Relaxed structures from a DFT study of these cases:
- an N vacancy with added O near the interface of pseudomorphic Al0.25Ga0.75N on GaN(0001)
- an N vacancy near the interface of pseudomorphic Al0.25Ga0.75N on GaN(0001)

They can include metastable forms and reference structures, such as a clean host or a free molecule. Learned potentials proposed many of the starting structures, and made any amorphous part.

A periodic cell (Al20Ga140N159O, charge -1), relaxed in HSE06:
320
Lattice="12.7344 0 0 0 11.0283 0 0 0 25.7721" pbc="T T T"
N 3.178 1.834 0.659
N 6.359 1.837 0.708
N 9.541 1.833 0.659
N 12.727 1.834 0.703
N 1.583 4.59 0.702
N 4.77 4.591 0.705
N 7.947 4.591 0.706
N 11.134 4.591 0.703
N 6.359 7.349 0.665
N 12.727 7.35 0.657
N 3.177 7.351 0.706
N 9.541 7.352 0.705
N 1.587 10.102 0.703
N 4.766 10.104 0.71
N 7.953 10.105 0.711
N 11.133 10.102 0.704
Ga 1.591 0.915 1.326
Ga 4.763 0.918 1.336
Ga 7.955 0.918 1.336
Ga 11.127 0.915 1.327
Ga 3.176 3.666 1.329
Ga 6.358 3.672 1.348
Ga 9.539 3.665 1.327
Ga 12.725 3.671 1.338
Ga 1.579 6.433 1.329
Ga 4.772 6.432 1.335
Ga 7.945 6.432 1.335
Ga 11.139 6.435 1.326
Ga 3.176 9.185 1.348
Ga 6.359 9.181 1.338
Ga 9.543 9.186 1.348
Ga 12.727 9.181 1.332
N 1.588 0.908 3.275
N 4.763 0.913 3.29
N 7.946 0.914 3.291
N 11.122 0.908 3.277
N 3.173 3.666 3.279
N 6.352 3.669 3.297
N 9.53 3.665 3.277
N 12.718 3.667 3.283
N 1.578 6.43 3.279
N 4.766 6.428 3.288
N 7.944 6.428 3.289
N 11.131 6.436 3.275
N 3.174 9.183 3.297
N 6.355 9.182 3.293
N 9.537 9.184 3.297
N 12.724 9.183 3.285
Ga 3.171 1.832 3.931
Ga 6.353 1.831 3.935
Ga 9.539 1.832 3.93
Ga 12.723 1.818 3.904
Ga 1.58 4.589 3.914
Ga 4.759 4.589 3.932
Ga 7.944 4.589 3.931
Ga 11.119 4.595 3.904
Ga 3.171 7.343 3.932
Ga 6.353 7.345 3.938
Ga 9.538 7.345 3.93
Ga 12.723 7.345 3.929
Ga 1.58 10.101 3.931
Ga 4.763 10.104 3.937
Ga 7.946 10.104 3.934
Ga 11.133 10.101 3.93
N 12.721 1.801 5.841
N 11.102 4.601 5.84
N 3.167 1.829 5.878
N 6.35 1.831 5.889
N 9.537 1.83 5.881
N 1.568 4.582 5.853
N 4.754 4.589 5.881
N 7.936 4.588 5.884
N 3.169 7.339 5.882
N 6.351 7.346 5.89
N 9.533 7.346 5.883
N 12.72 7.342 5.877
N 1.579 10.095 5.884
N 4.76 10.103 5.891
N 7.945 10.104 5.887
N 11.13 10.095 5.883
Ga 12.692 3.652 6.446
Ga 1.577 0.909 6.518
Ga 4.754 0.916 6.533
Ga 7.944 0.915 6.526
Ga 11.132 0.908 6.519
Ga 3.151 3.673 6.53
Ga 6.342 3.672 6.531
Ga 9.535 3.672 6.519
Ga 1.574 6.407 6.53
Ga 4.756 6.423 6.53
Ga 7.944 6.425 6.526
Ga 11.13 6.424 6.517
Ga 3.167 9.174 6.531
Ga 6.353 9.184 6.529
Ga 9.538 9.182 6.526
Ga 12.723 9.174 6.53
N 12.615 3.607 8.334
N 1.582 0.908 8.473
N 4.755 0.915 8.488
N 7.942 0.914 8.48
N 11.121 0.893 8.47
N 3.146 3.674 8.464
N 6.339 3.675 8.487
N 9.516 3.671 8.47
N 1.574 6.402 8.465
N 4.76 6.425 8.487
N 7.945 6.429 8.481
N 11.131 6.428 8.471
N 3.172 9.173 8.489
N 6.355 9.184 8.483
N 9.537 9.18 8.482
N 12.725 9.174 8.486
Ga 6.35 1.835 9.119
Ga 9.543 1.834 9.107
Ga 12.716 1.837 9.092
Ga 3.158 1.86 9.119
Ga 4.723 4.583 9.117
Ga 7.939 4.59 9.117
Ga 11.132 4.579 9.09
Ga 0.009 7.32 9.118
Ga 3.148 7.318 9.117
Ga 6.351 7.344 9.119
Ga 9.545 7.34 9.117
Ga 1.581 10.104 9.119
Ga 4.761 10.104 9.117
Ga 7.949 10.105 9.118
Ga 11.135 10.096 9.117
Ga 1.435 4.504 9.221
N 0.006 1.828 11.056
N 6.372 1.839 11.08
N 9.553 1.841 11.064
N 3.193 1.852 11.086
N 4.791 4.599 11.084
N 7.973 4.6 11.074
N 11.14 4.608 11.054
N 0.016 7.356 11.085
N 3.196 7.365 11.084
N 6.369 7.351 11.076
N 9.557 7.353 11.076
N 1.596 10.117 11.081
N 4.787 10.116 11.076
N 7.959 10.112 11.077
N 11.143 10.114 11.075
Ga 0.117 3.744 11.537
Ga 1.593 0.933 11.716
Ga 4.784 0.917 11.722
Ga 7.969 0.924 11.712
Ga 11.152 0.936 11.709
Ga 6.393 3.682 11.706
Ga 9.575 3.679 11.709
Ga 4.78 6.436 11.729
Ga 7.966 6.435 11.713
Ga 11.155 6.431 11.713
Ga 3.196 9.21 11.708
Ga 6.373 9.187 11.715
Ga 9.555 9.193 11.703
Ga 12.731 9.205 11.719
Ga 3.307 3.633 11.831
Ga 1.614 6.566 11.832
O 1.791 4.713 11.982
N 12.724 3.67 13.606
N 1.639 0.945 13.682
N 4.772 0.927 13.685
N 8 0.941 13.676
N 11.116 0.945 13.673
N 9.562 3.648 13.673
N 6.398 3.683 13.658
N 4.814 6.456 13.693
N 7.94 6.455 13.677
N 11.185 6.464 13.679
N 3.203 9.213 13.66
N 6.38 9.155 13.679
N 9.557 9.195 13.654
N 12.73 9.184 13.683
N 3.291 3.588 13.785
N 1.567 6.571 13.785
Ga 1.617 4.61 14.157
Al 3.212 1.812 14.32
Ga 6.382 1.848 14.294
Al 9.562 1.849 14.272
Ga 0.008 1.869 14.268
Ga 4.822 4.6 14.335
Ga 7.983 4.599 14.292
Ga 11.176 4.59 14.268
Ga 3.21 7.39 14.336
Al 6.38 7.354 14.282
Ga 9.562 7.358 14.29
Al 12.723 7.393 14.318
Ga 1.599 10.12 14.294
Ga 4.794 10.111 14.3
Ga 7.97 10.114 14.29
Ga 11.141 10.129 14.291
N 3.195 1.822 16.208
N 9.558 1.845 16.171
N 0.01 1.878 16.242
N 1.575 4.586 16.206
N 11.182 4.586 16.241
N 6.38 7.358 16.179
N 12.724 7.37 16.206
N 6.378 1.879 16.256
N 4.832 4.59 16.284
N 7.942 4.583 16.253
N 3.207 7.402 16.285
N 9.555 7.394 16.251
N 1.629 10.094 16.256
N 4.758 10.095 16.26
N 7.997 10.098 16.251
N 11.116 10.103 16.253
Ga 7.978 0.93 16.849
Ga 11.146 0.936 16.843
Al 0.022 3.69 16.817
Ga 3.183 3.678 16.825
Ga 9.568 3.676 16.844
Ga 1.591 6.432 16.824
Al 9.558 9.197 16.846
Ga 1.599 0.926 16.854
Ga 4.784 0.924 16.865
Al 6.385 3.68 16.859
Ga 4.798 6.447 16.869
Ga 7.962 6.442 16.851
Ga 11.15 6.438 16.853
Ga 0.003 9.195 16.861
Al 3.192 9.202 16.861
Ga 6.378 9.186 16.854
N 0.008 3.682 18.725
N 9.556 9.194 18.741
N 1.626 0.941 18.814
N 4.754 0.94 18.821
N 7.999 0.94 18.81
N 11.115 0.944 18.806
N 3.189 3.643 18.8
N 9.558 3.642 18.807
N 6.378 3.677 18.751
N 1.564 6.455 18.8
N 4.816 6.457 18.825
N 7.932 6.455 18.812
N 11.176 6.454 18.813
N 0.003 9.161 18.818
N 3.188 9.2 18.753
N 6.374 9.155 18.814
Al 3.188 1.844 19.403
Ga 6.376 1.848 19.416
Al 9.557 1.842 19.407
Ga 0.004 1.855 19.403
Ga 1.592 4.596 19.398
Ga 4.785 4.592 19.406
Ga 7.962 4.595 19.412
Ga 11.159 4.592 19.403
Al 0.006 7.354 19.401
Ga 3.184 7.362 19.406
Al 6.374 7.356 19.416
Ga 9.556 7.363 19.411
Ga 1.601 10.112 19.416
Ga 4.776 10.108 19.417
Ga 7.972 10.109 19.411
Ga 11.139 10.113 19.41
N 3.186 1.84 21.297
N 9.552 1.84 21.298
N 0.002 7.353 21.295
N 6.37 7.355 21.305
N 0.001 1.878 21.365
N 6.37 1.876 21.373
N 1.561 4.577 21.363
N 4.809 4.577 21.368
N 7.929 4.578 21.371
N 11.177 4.577 21.365
N 3.184 7.391 21.368
N 9.552 7.392 21.37
N 1.625 10.093 21.373
N 4.746 10.091 21.375
N 7.992 10.092 21.37
N 11.11 10.093 21.369
Ga 1.6 0.927 21.967
Ga 4.768 0.925 21.97
Ga 7.968 0.924 21.971
Ga 11.136 0.926 21.968
Al 0.002 3.678 21.967
Ga 3.184 3.669 21.966
Al 6.368 3.677 21.971
Ga 9.553 3.669 21.968
Ga 1.585 6.438 21.965
Ga 4.783 6.438 21.968
Ga 7.953 6.439 21.972
Ga 11.152 6.438 21.965
Ga 0 9.182 21.967
Al 3.184 9.19 21.972
Ga 6.369 9.183 21.974
Al 9.551 9.192 21.972
N 1.623 0.938 23.924
N 4.738 0.937 23.926
N 7.99 0.937 23.927
N 11.105 0.937 23.924
N 3.181 3.635 23.923
N 9.547 3.635 23.925
N 6.364 3.675 23.864
N 12.731 3.675 23.86
N 1.554 6.452 23.922
N 4.807 6.452 23.925
N 7.921 6.452 23.927
N 11.173 6.452 23.923
N 6.364 9.15 23.93
N 12.731 9.149 23.923
N 3.182 9.189 23.864
N 9.546 9.19 23.864
Al 3.181 1.837 24.535
Ga 6.363 1.842 24.529
Al 9.546 1.836 24.535
Ga 12.731 1.841 24.524
Ga 1.584 4.591 24.524
Ga 4.776 4.591 24.527
Ga 7.95 4.591 24.528
Ga 11.143 4.591 24.524
Ga 3.18 7.355 24.527
Al 6.363 7.351 24.539
Ga 9.547 7.356 24.527
Al 12.731 7.351 24.533
Ga 1.593 10.104 24.525
Ga 4.767 10.105 24.53
Ga 7.96 10.105 24.532
Ga 11.135 10.104 24.526

A periodic cell (Al20Ga140N159O, charge -1), relaxed in HSE06:
320
Lattice="12.7344 0 0 0 11.0283 0 0 0 25.7721" pbc="T T T"
N 3.183 1.838 0.658
N 6.366 1.84 0.702
N 9.549 1.838 0.657
N 12.733 1.84 0.703
N 1.589 4.594 0.703
N 4.776 4.594 0.703
N 7.956 4.594 0.702
N 11.143 4.594 0.703
N -0.001 7.352 0.658
N 3.182 7.354 0.703
N 6.366 7.352 0.657
N 9.549 7.354 0.702
N 1.592 10.108 0.702
N 4.772 10.108 0.702
N 7.96 10.108 0.702
N 11.139 10.108 0.702
Ga 1.595 0.922 1.327
Ga 4.77 0.922 1.328
Ga 7.963 0.922 1.328
Ga 11.136 0.922 1.328
Ga 3.182 3.67 1.328
Ga 6.366 3.676 1.341
Ga 9.549 3.67 1.328
Ga 12.733 3.676 1.342
Ga 1.586 6.436 1.328
Ga 4.779 6.436 1.327
Ga 7.953 6.436 1.328
Ga 11.146 6.436 1.327
Ga 3.182 9.19 1.341
Ga 6.366 9.185 1.328
Ga 9.549 9.19 1.341
Ga 12.733 9.185 1.327
N 1.592 0.92 3.281
N 4.773 0.92 3.282
N 7.96 0.92 3.282
N 11.139 0.92 3.282
N 3.182 3.674 3.284
N 6.367 3.676 3.29
N 9.549 3.673 3.282
N 12.733 3.676 3.292
N 1.589 6.434 3.284
N 4.777 6.434 3.282
N 7.956 6.434 3.282
N 11.143 6.434 3.281
N 3.183 9.19 3.29
N 6.366 9.188 3.282
N 9.549 9.19 3.29
N 12.733 9.188 3.282
Ga 3.183 1.836 3.923
Ga 6.366 1.837 3.922
Ga 9.549 1.838 3.925
Ga 12.733 1.835 3.92
Ga 1.591 4.595 3.922
Ga 4.775 4.596 3.92
Ga 7.959 4.596 3.922
Ga 11.139 4.596 3.92
Ga 3.184 7.352 3.92
Ga 6.367 7.352 3.925
Ga 9.549 7.351 3.922
Ga 12.732 7.353 3.923
Ga 1.59 10.109 3.921
Ga 4.776 10.11 3.922
Ga 7.957 10.11 3.922
Ga 11.142 10.109 3.922
N 3.183 1.836 5.878
N 6.366 1.837 5.877
N 9.548 1.838 5.879
N 12.732 1.836 5.877
N 1.59 4.595 5.883
N 4.775 4.596 5.877
N 7.957 4.596 5.878
N 11.138 4.596 5.877
N 3.183 7.353 5.877
N 6.366 7.353 5.878
N 9.548 7.352 5.877
N 12.731 7.353 5.878
N 1.59 10.109 5.877
N 4.774 10.109 5.878
N 7.957 10.11 5.877
N 11.14 10.109 5.878
Ga 1.59 0.917 6.513
Ga 4.776 0.918 6.515
Ga 7.957 0.918 6.516
Ga 11.139 0.918 6.515
Ga 3.188 3.673 6.505
Ga 6.367 3.675 6.515
Ga 9.547 3.675 6.515
Ga 12.727 3.672 6.505
Ga 1.59 6.439 6.505
Ga 4.776 6.434 6.513
Ga 7.958 6.433 6.516
Ga 11.138 6.434 6.513
Ga 3.182 9.192 6.515
Ga 6.367 9.191 6.516
Ga 9.548 9.19 6.516
Ga 12.732 9.192 6.515
N 1.591 0.917 8.472
N 4.775 0.919 8.473
N 7.958 0.919 8.473
N 11.141 0.919 8.473
N 3.185 3.675 8.479
N 6.366 3.676 8.476
N 9.55 3.676 8.473
N 12.731 3.674 8.481
N 1.591 6.435 8.479
N 4.776 6.433 8.472
N 7.958 6.433 8.472
N 11.14 6.434 8.472
N -0.001 9.19 8.473
N 3.183 9.19 8.476
N 6.367 9.19 8.473
N 9.549 9.19 8.475
Ga 1.591 4.595 9.026
Ga -0.001 1.829 9.106
Ga 3.182 1.83 9.104
Ga 6.367 1.836 9.111
Ga 9.549 1.838 9.108
Ga 4.779 4.599 9.106
Ga 7.959 4.597 9.109
Ga 11.134 4.6 9.106
Ga 3.189 7.353 9.106
Ga 6.368 7.354 9.108
Ga 9.547 7.352 9.111
Ga 12.726 7.354 9.104
Ga 1.589 10.107 9.11
Ga 4.777 10.109 9.109
Ga 7.957 10.11 9.111
Ga 11.14 10.109 9.109
N 0.002 1.836 11.069
N 3.175 1.84 11.064
N 6.364 1.837 11.072
N 9.549 1.839 11.066
O 1.592 4.597 11.071
N 4.764 4.6 11.069
N 7.959 4.599 11.07
N 11.142 4.601 11.068
N 3.182 7.343 11.069
N 9.548 7.349 11.072
N 12.731 7.346 11.064
N 6.364 7.352 11.066
N 1.587 10.11 11.072
N 4.777 10.11 11.07
N 7.954 10.111 11.072
N 11.141 10.109 11.07
Ga 1.592 0.915 11.716
Ga 4.778 0.914 11.71
Ga 7.959 0.919 11.71
Ga 11.131 0.913 11.71
Ga 3.239 3.64 11.732
Ga 12.674 3.642 11.718
Ga 6.373 3.676 11.698
Ga 9.54 3.673 11.71
Ga 4.781 6.437 11.716
Ga 7.954 6.436 11.711
Ga 11.136 6.438 11.716
Ga 1.587 6.501 11.732
Ga 3.186 9.198 11.699
Ga 6.367 9.187 11.71
Ga 9.546 9.189 11.698
Ga 12.728 9.195 11.711
N 0.004 3.678 13.645
N 6.366 3.676 13.649
N 3.184 9.188 13.649
N 9.55 9.191 13.65
N 1.622 0.934 13.677
N 4.744 0.937 13.674
N 7.989 0.938 13.674
N 11.113 0.937 13.674
N 3.181 3.642 13.672
N 9.552 3.642 13.674
N 1.561 6.447 13.672
N 4.806 6.451 13.677
N 7.928 6.451 13.675
N 11.171 6.451 13.677
N -0.001 9.153 13.674
N 6.367 9.156 13.674
Ga 0 1.833 14.294
Al 3.183 1.831 14.281
Ga 6.367 1.84 14.29
Al 9.549 1.838 14.276
Ga 1.589 4.594 14.294
Ga 4.783 4.598 14.296
Ga 7.957 4.595 14.289
Ga 11.139 4.598 14.294
Ga 3.19 7.357 14.296
Al 6.369 7.354 14.277
Ga 9.547 7.356 14.29
Al 12.727 7.354 14.282
Ga 1.593 10.104 14.292
Ga 4.774 10.108 14.29
Ga 7.96 10.109 14.289
Ga 11.138 10.107 14.29
N 3.182 1.839 16.173
N 9.549 1.838 16.171
N 6.366 1.873 16.248
N 12.733 1.874 16.249
N 1.56 4.577 16.246
N 4.805 4.578 16.25
N 7.927 4.577 16.248
N 11.172 4.577 16.249
N -0.001 7.352 16.173
N 6.366 7.352 16.172
N 9.549 7.388 16.249
N 1.621 10.091 16.249
N 4.743 10.092 16.248
N 7.988 10.092 16.248
N 11.111 10.092 16.248
N 3.182 7.387 16.25
Ga 4.768 0.923 16.849
Ga 7.965 0.923 16.848
Ga 11.133 0.923 16.849
Al 6.367 3.675 16.846
Ga 9.549 3.667 16.849
Al 12.732 3.676 16.847
Ga 7.95 6.437 16.849
Al 3.183 9.191 16.846
Ga 6.366 9.182 16.848
Al 9.549 9.19 16.845
Ga 12.733 9.183 16.85
Ga 1.598 0.923 16.85
Ga 3.183 3.667 16.851
Ga 1.583 6.438 16.851
Ga 4.783 6.438 16.851
Ga 11.147 6.438 16.85
N -0.001 3.676 18.737
N 6.366 3.676 18.737
N 3.183 9.19 18.738
N 9.55 9.19 18.737
N 1.624 0.938 18.807
N 4.742 0.938 18.806
N 7.991 0.938 18.806
N 11.109 0.938 18.806
N 3.183 3.638 18.806
N 9.55 3.638 18.806
N 1.558 6.451 18.807
N 4.807 6.452 18.807
N 7.926 6.452 18.806
N 11.174 6.452 18.807
N -0.001 9.152 18.807
N 6.366 9.152 18.806
Ga -0.001 1.845 19.408
Al 3.183 1.838 19.408
Ga 6.367 1.846 19.408
Al 9.55 1.838 19.407
Ga 1.584 4.591 19.409
Ga 4.782 4.591 19.408
Ga 7.951 4.591 19.408
Ga 11.148 4.591 19.408
Al -0.001 7.352 19.408
Ga 3.183 7.36 19.409
Al 6.367 7.352 19.407
Ga 9.55 7.36 19.408
Ga 1.597 10.105 19.409
Ga 4.768 10.105 19.408
Ga 7.965 10.105 19.407
Ga 11.134 10.105 19.408
N 3.183 1.838 21.296
N 9.55 1.838 21.295
N -0.001 7.352 21.296
N 6.366 7.352 21.296
N -0.001 1.875 21.365
N 6.366 1.875 21.365
N 1.558 4.576 21.366
N 4.807 4.576 21.365
N 7.925 4.576 21.365
N 11.174 4.576 21.365
N 3.182 7.389 21.365
N 9.55 7.39 21.365
N 1.623 10.091 21.366
N 4.742 10.09 21.365
N 7.99 10.091 21.365
N 11.109 10.09 21.365
Ga 1.598 0.923 21.967
Ga 4.767 0.923 21.967
Ga 7.965 0.923 21.967
Ga 11.134 0.923 21.967
Ga 3.183 3.667 21.968
Al 6.366 3.676 21.968
Ga 9.55 3.667 21.967
Al 12.733 3.676 21.969
Ga 1.583 6.437 21.968
Ga 4.782 6.438 21.968
Ga 7.95 6.437 21.967
Ga 11.149 6.438 21.967
Al 3.182 9.19 21.968
Ga 6.366 9.181 21.967
Al 9.549 9.19 21.968
Ga 12.733 9.181 21.967
N 1.625 0.939 23.922
N 4.74 0.939 23.922
N 7.992 0.939 23.921
N 11.107 0.939 23.922
N 3.182 3.636 23.922
N 9.55 3.636 23.922
N -0.001 3.676 23.86
N 6.366 3.676 23.859
N 1.556 6.453 23.922
N 4.809 6.453 23.922
N 7.923 6.453 23.922
N 11.176 6.453 23.922
N -0.001 9.15 23.922
N 3.183 9.19 23.859
N 6.366 9.15 23.922
N 9.55 9.19 23.859
Al 3.183 1.838 24.534
Ga 6.366 1.843 24.524
Al 9.55 1.838 24.533
Ga 12.733 1.843 24.525
Ga 1.586 4.592 24.525
Ga 4.779 4.592 24.525
Ga 7.953 4.592 24.524
Ga 11.146 4.592 24.525
Al -0.001 7.352 24.534
Ga 3.182 7.357 24.525
Al 6.366 7.352 24.533
Ga 9.55 7.357 24.524
Ga 1.595 10.107 24.524
Ga 4.77 10.107 24.524
Ga 7.962 10.107 24.525
Ga 11.137 10.107 24.524

A periodic cell (Al20Ga140N159O, net moment 1 μB), relaxed in HSE06:
320
Lattice="12.7344 0 0 0 11.0283 0 0 0 25.7721" pbc="T T T"
N 3.183 1.838 0.666
N 6.366 1.84 0.71
N 9.55 1.838 0.665
N 12.733 1.84 0.711
N 1.589 4.594 0.712
N 4.776 4.594 0.711
N 7.956 4.594 0.71
N 11.143 4.594 0.711
N -0.001 7.352 0.666
N 3.182 7.354 0.711
N 6.366 7.352 0.665
N 9.55 7.354 0.71
N 1.593 10.108 0.71
N 4.772 10.108 0.71
N 7.96 10.108 0.709
N 11.139 10.108 0.71
Ga 1.595 0.922 1.332
Ga 4.77 0.922 1.332
Ga 7.962 0.922 1.332
Ga 11.136 0.922 1.332
Ga 3.182 3.67 1.333
Ga 6.366 3.676 1.345
Ga 9.549 3.67 1.332
Ga 12.733 3.676 1.347
Ga 1.586 6.436 1.333
Ga 4.779 6.436 1.332
Ga 7.953 6.436 1.332
Ga 11.146 6.436 1.332
Ga 3.183 9.19 1.345
Ga 6.366 9.185 1.332
Ga 9.549 9.19 1.345
Ga 12.733 9.185 1.332
N 1.592 0.92 3.289
N 4.773 0.92 3.289
N 7.959 0.92 3.289
N 11.139 0.92 3.289
N -0.001 3.676 3.3
N 3.182 3.674 3.292
N 6.366 3.676 3.297
N 9.549 3.674 3.289
N 1.589 6.434 3.292
N 4.776 6.434 3.289
N 7.956 6.434 3.289
N 11.143 6.434 3.289
N 3.183 9.19 3.297
N 6.366 9.188 3.289
N 9.549 9.19 3.297
N 12.733 9.188 3.289
Ga 3.183 1.836 3.927
Ga 6.367 1.837 3.925
Ga 9.549 1.838 3.928
Ga 12.732 1.835 3.923
Ga 1.591 4.595 3.925
Ga 4.775 4.596 3.924
Ga 7.959 4.596 3.925
Ga 11.139 4.596 3.923
Ga 3.184 7.352 3.923
Ga 6.367 7.353 3.927
Ga 9.549 7.352 3.924
Ga 12.732 7.353 3.927
Ga 1.59 10.109 3.924
Ga 4.776 10.109 3.925
Ga 7.957 10.11 3.925
Ga 11.141 10.109 3.925
N 3.183 1.836 5.885
N 6.366 1.837 5.882
N 9.549 1.838 5.884
N 12.732 1.836 5.883
N 1.591 4.595 5.891
N 4.775 4.596 5.883
N 7.958 4.596 5.882
N 11.139 4.596 5.883
N 3.183 7.353 5.883
N 6.366 7.353 5.883
N 9.549 7.352 5.881
N 12.732 7.353 5.885
N 1.59 10.109 5.882
N 4.775 10.109 5.882
N 7.957 10.11 5.882
N 11.141 10.109 5.882
Ga 1.59 0.917 6.515
Ga 4.777 0.917 6.516
Ga 7.957 0.918 6.517
Ga 11.139 0.917 6.516
Ga 3.188 3.673 6.507
Ga 6.368 3.675 6.516
Ga 9.547 3.675 6.516
Ga 12.727 3.672 6.507
Ga 1.591 6.439 6.507
Ga 4.776 6.434 6.515
Ga 7.958 6.433 6.516
Ga 11.138 6.434 6.515
Ga 3.183 9.192 6.516
Ga 6.367 9.191 6.517
Ga 9.548 9.19 6.516
Ga 12.732 9.192 6.516
N 1.59 0.916 8.475
N 4.775 0.919 8.476
N 7.957 0.919 8.475
N 11.141 0.919 8.475
N 3.184 3.675 8.484
N 6.366 3.676 8.478
N 9.55 3.676 8.475
N 12.731 3.674 8.486
N 1.591 6.434 8.484
N 4.776 6.433 8.475
N 7.958 6.433 8.475
N 11.139 6.434 8.474
N 3.183 9.189 8.478
N 6.367 9.191 8.475
N 9.549 9.191 8.477
N 12.733 9.19 8.475
Ga 1.591 4.595 9.022
Ga 3.183 1.829 9.104
Ga 6.367 1.836 9.111
Ga 9.548 1.837 9.108
Ga 12.733 1.827 9.106
Ga 4.78 4.6 9.106
Ga 7.959 4.597 9.109
Ga 11.132 4.6 9.106
Ga 3.19 7.354 9.106
Ga 6.369 7.354 9.108
Ga 9.546 7.353 9.111
Ga 12.725 7.355 9.104
Ga 1.589 10.107 9.11
Ga 4.778 10.109 9.109
Ga 7.957 10.111 9.111
Ga 11.14 10.109 9.109
N 0.005 1.837 11.069
N 3.174 1.841 11.063
N 6.364 1.837 11.072
N 9.55 1.839 11.066
O 1.593 4.596 11.071
N 4.764 4.601 11.069
N 7.959 4.6 11.07
N 11.144 4.601 11.068
N 3.182 7.341 11.069
N 9.549 7.35 11.071
N 12.732 7.343 11.063
N 6.364 7.352 11.066
N 1.587 10.108 11.072
N 4.776 10.109 11.07
N 7.954 10.111 11.071
N 11.143 10.109 11.069
Ga 1.592 0.913 11.717
Ga 4.778 0.913 11.711
Ga 7.959 0.919 11.711
Ga 11.132 0.913 11.711
Ga 3.243 3.638 11.733
Ga 12.671 3.64 11.72
Ga 6.374 3.675 11.699
Ga 9.54 3.673 11.711
Ga 4.783 6.438 11.717
Ga 7.955 6.437 11.712
Ga 11.135 6.438 11.717
Ga 1.588 6.505 11.733
Ga 3.186 9.196 11.7
Ga 6.368 9.188 11.711
Ga 9.546 9.19 11.7
Ga 12.728 9.194 11.712
N 0.004 3.679 13.643
N 6.365 3.677 13.648
N 3.183 9.188 13.648
N 9.55 9.191 13.649
N 1.621 0.934 13.675
N 4.743 0.937 13.672
N 7.988 0.938 13.672
N 11.113 0.937 13.672
N 3.179 3.643 13.668
N 9.552 3.642 13.672
N 1.561 6.445 13.669
N 4.806 6.451 13.675
N 7.928 6.451 13.674
N 11.171 6.451 13.675
N -0.001 9.152 13.672
N 6.366 9.156 13.673
Ga 0 1.833 14.297
Al 3.182 1.831 14.283
Ga 6.367 1.84 14.292
Al 9.549 1.838 14.277
Ga 1.589 4.593 14.299
Ga 4.783 4.598 14.298
Ga 7.957 4.596 14.292
Ga 11.138 4.598 14.297
Ga 3.19 7.356 14.298
Al 6.369 7.355 14.279
Ga 9.547 7.357 14.293
Al 12.727 7.354 14.283
Ga 1.593 10.104 14.294
Ga 4.774 10.108 14.292
Ga 7.96 10.11 14.291
Ga 11.138 10.107 14.292
N 3.182 1.839 16.173
N 9.55 1.838 16.171
N -0.001 1.874 16.248
N 6.366 1.873 16.247
N 1.56 4.577 16.246
N 4.804 4.577 16.249
N 7.927 4.577 16.247
N 11.173 4.577 16.248
N 0 7.351 16.173
N 3.182 7.386 16.249
N 6.366 7.352 16.173
N 9.55 7.387 16.249
N 1.621 10.092 16.249
N 4.743 10.092 16.248
N 7.988 10.092 16.248
N 11.111 10.092 16.248
Al 6.367 3.675 16.849
Al 9.549 9.191 16.849
Ga 1.598 0.923 16.855
Ga 4.768 0.923 16.853
Ga 7.965 0.923 16.852
Ga 11.133 0.923 16.853
Ga 3.183 3.667 16.856
Ga 9.549 3.667 16.853
Al 12.732 3.676 16.852
Ga 1.583 6.438 16.857
Ga 4.783 6.438 16.855
Ga 7.95 6.437 16.853
Ga 11.148 6.438 16.855
Al 3.183 9.191 16.85
Ga 6.366 9.182 16.853
Ga 12.733 9.182 16.854
N -0.001 3.676 18.741
N 6.366 3.676 18.74
N 3.182 9.19 18.74
N 9.55 9.19 18.739
N 1.623 0.938 18.809
N 4.742 0.938 18.809
N 7.99 0.938 18.808
N 11.109 0.938 18.808
N 3.182 3.639 18.809
N 9.55 3.639 18.808
N 1.558 6.451 18.81
N 4.807 6.452 18.81
N 7.925 6.452 18.809
N 11.174 6.452 18.809
N -0.001 9.152 18.809
N 6.366 9.153 18.808
Ga -0.001 1.846 19.414
Al 3.183 1.838 19.413
Ga 6.366 1.846 19.413
Al 9.55 1.838 19.412
Ga 1.584 4.591 19.416
Ga 4.782 4.591 19.415
Ga 7.951 4.591 19.414
Ga 11.148 4.591 19.414
Ga 3.183 7.36 19.415
Al 6.367 7.353 19.413
Ga 9.55 7.36 19.413
Al 12.733 7.352 19.413
Ga 1.597 10.105 19.414
Ga 4.768 10.105 19.414
Ga 7.965 10.105 19.413
Ga 11.134 10.105 19.414
N 3.183 1.838 21.301
N 9.55 1.838 21.3
N -0.001 7.352 21.301
N 6.366 7.352 21.3
N -0.001 1.875 21.37
N 6.366 1.875 21.37
N 1.558 4.576 21.371
N 4.806 4.576 21.37
N 7.926 4.576 21.37
N 11.174 4.576 21.37
N 3.182 7.389 21.37
N 9.55 7.39 21.37
N 1.623 10.091 21.37
N 4.742 10.091 21.37
N 7.99 10.091 21.369
N 11.109 10.091 21.37
Ga 1.598 0.923 21.974
Ga 4.767 0.923 21.974
Ga 7.965 0.923 21.973
Ga 11.134 0.923 21.974
Ga 3.183 3.667 21.974
Al 6.366 3.676 21.974
Ga 9.549 3.667 21.973
Al 12.733 3.676 21.975
Ga 1.583 6.438 21.974
Ga 4.782 6.438 21.974
Ga 7.95 6.438 21.973
Ga 11.149 6.438 21.974
Al 3.182 9.19 21.975
Ga 6.366 9.182 21.973
Al 9.549 9.19 21.974
Ga 12.733 9.181 21.974
N 1.625 0.939 23.929
N 4.74 0.939 23.928
N 7.992 0.939 23.928
N 11.107 0.939 23.928
N 3.182 3.636 23.929
N 9.55 3.636 23.928
N -0.001 3.676 23.867
N 6.366 3.676 23.866
N 1.556 6.453 23.929
N 4.808 6.453 23.929
N 7.923 6.453 23.928
N 11.176 6.453 23.929
N -0.001 9.15 23.929
N 3.182 9.19 23.866
N 6.366 9.15 23.928
N 9.55 9.19 23.866
Al 3.183 1.838 24.54
Ga 6.366 1.843 24.53
Al 9.55 1.838 24.539
Ga 12.733 1.843 24.531
Ga 1.586 4.592 24.531
Ga 4.779 4.592 24.531
Ga 7.953 4.593 24.53
Ga 11.146 4.593 24.531
Al -0.001 7.352 24.54
Ga 3.183 7.357 24.531
Al 6.366 7.352 24.539
Ga 9.549 7.357 24.53
Ga 1.595 10.107 24.53
Ga 4.77 10.107 24.53
Ga 7.962 10.107 24.53
Ga 11.137 10.107 24.53
